Relaxed surfaces of SSnGeTe (P63mc)

Miller indices refer to the conventional cell with roughly a = 4.0 Å, c = 16.5 Å. A slab's termination, or an adsorbate's site, needn't be the most stable one. Unless it was free, the lattice is the bulk crystal's, which may come from another functional.

A (0001) slab (2 Ge, 2 S, 2 Sn and 2 Te atoms), relaxed in r2SCAN with the first 4 atoms held:
8
Lattice="3.9843 0 0 -1.9921 3.4505 0 0 0 27.4659" pbc="T T F"
Ge 0 0 10.556
Te 0 2.3 12.039
S 1.992 1.15 15.427
Sn 0 2.3 16.714
S 0 2.3 7.172
Sn 1.992 1.15 8.45
Ge 0 0 18.822
Te 1.992 1.15 20.3

A (10-10) slab (8 Ge, 8 S, 8 Sn and 8 Te atoms), relaxed in r2SCAN:
32
Lattice="3.9843 0 0 0 16.5739 0 0 0 28.0818" pbc="T T F"
Ge 0 3.015 7.541
Te 1.992 4.678 8.343
Sn 1.992 9.501 8.472
Te 0 12.935 8.872
S 1.992 16.35 8.885
Sn 0 1.095 9.577
S 0 8.205 9.594
Ge 1.992 11.759 10.148
Ge 1.992 3.569 10.853
Sn 0 9.644 11.721
S 0 0.227 12.006
Te 0 5.06 11.999
Te 1.992 13.238 12.454
S 1.992 8.375 12.891
Sn 1.992 1.533 13.065
Ge 0 11.885 13.766
Ge 0 3.598 14.315
Sn 1.992 9.82 15.017
S 1.992 0.088 15.191
Te 1.992 4.951 15.628
S 0 8.514 16.075
Te 0 13.346 16.083
Sn 0 1.357 16.361
Ge 1.992 11.856 17.229
Ge 1.992 3.472 17.933
Sn 0 9.382 18.505
S 0 16.492 18.488
Te 0 4.648 19.21
S 1.992 8.063 19.197
Sn 1.992 1.214 19.609
Te 1.992 12.965 19.739
Ge 0 11.302 20.54

A (10-11) slab (8 Ge, 8 S, 8 Sn and 8 Te atoms), relaxed in r2SCAN with the first 12 atoms held:
32
Lattice="3.9843 0 0 1.9921 16.9293 0 0 0 27.2291" pbc="T T F"
S 1.992 6.942 11.382
Ge 3.984 1.939 11.515
S 3.984 15.289 11.945
Te 1.992 11.738 12.38
Te 1.992 3.156 12.943
Ge 3.984 10.052 13.204
Sn 1.992 16.314 13.333
Sn 1.992 7.732 13.896
S 3.984 6.238 14.76
Ge 1.992 1.235 14.893
S 1.992 14.586 15.323
Te 3.984 11.034 15.758
Sn 1.992 9.302 7.492
Ge 1.992 2.131 8.228
S 3.984 7.73 8.179
Te 3.984 12.447 8.826
S 1.992 15.675 8.791
Te 3.984 3.592 9.364
Ge 1.992 10.976 9.743
Sn 3.984 16.755 9.821
Sn 3.984 8.486 10.62
Te 3.984 2.364 16.404
Ge 1.992 9.337 16.55
Sn 3.984 15.675 16.634
Sn 3.984 6.731 17.295
S 1.992 5.316 17.785
Ge 3.984 0.578 18.466
S 3.984 13.929 18.522
Te 1.992 9.968 19.206
Ge 3.984 8.184 19.685
Sn 1.992 15.043 19.823
Te 1.992 1.533 19.922

A (10-17) slab (12 Ge, 12 S, 12 Sn and 12 Te atoms), relaxed in r2SCAN with the first 25 atoms held:
48
Lattice="3.9843 0 0 1.9921 29.2929 0 0 0 30.033" pbc="T T F"
Ge 3.984 12.312 12.234
S 1.992 5.638 12.671
Te 1.992 14.099 12.806
Sn 1.992 22.434 12.756
S 1.992 19.81 12.997
Sn 3.984 7.314 13.082
Te 1.992 28.272 13.132
Ge 1.992 25.536 13.211
Ge 1.992 9.467 14.187
S 3.984 2.792 14.624
Sn 3.984 19.589 14.708
Te 3.984 11.254 14.759
S 3.984 16.965 14.949
Sn 1.992 4.469 15.034
Te 3.984 25.427 15.084
Ge 3.984 22.691 15.163
Ge 3.984 6.622 16.139
S 3.984 29.24 16.576
Te 1.992 8.409 16.711
Sn 1.992 16.744 16.661
S 1.992 14.12 16.901
Sn 3.984 1.624 16.986
Te 1.992 22.582 17.036
Ge 1.992 19.846 17.115
Ge 1.992 3.777 18.091
S 3.984 27.863 7.176
Sn 1.992 27.986 8.674
S 1.992 25.28 9.145
Sn 3.984 25.239 10.729
S 3.984 8.361 10.804
S 3.984 22.684 11.051
Sn 1.992 10.048 11.179
Ge 3.984 28.07 11.236
S 1.992 26.496 18.372
Sn 3.984 14.045 18.602
Te 3.984 5.571 18.655
Sn 3.984 28.005 18.934
Te 3.984 19.632 18.993
Ge 3.984 16.879 19.178
S 3.984 23.547 19.869
Ge 3.984 0.922 20.041
Te 1.992 2.709 20.611
Sn 1.992 24.898 20.625
Te 1.992 16.706 20.993
Ge 1.992 13.851 21.202
Ge 3.984 27.229 21.665
Te 1.992 28.919 22.449
Te 3.984 13.709 22.94
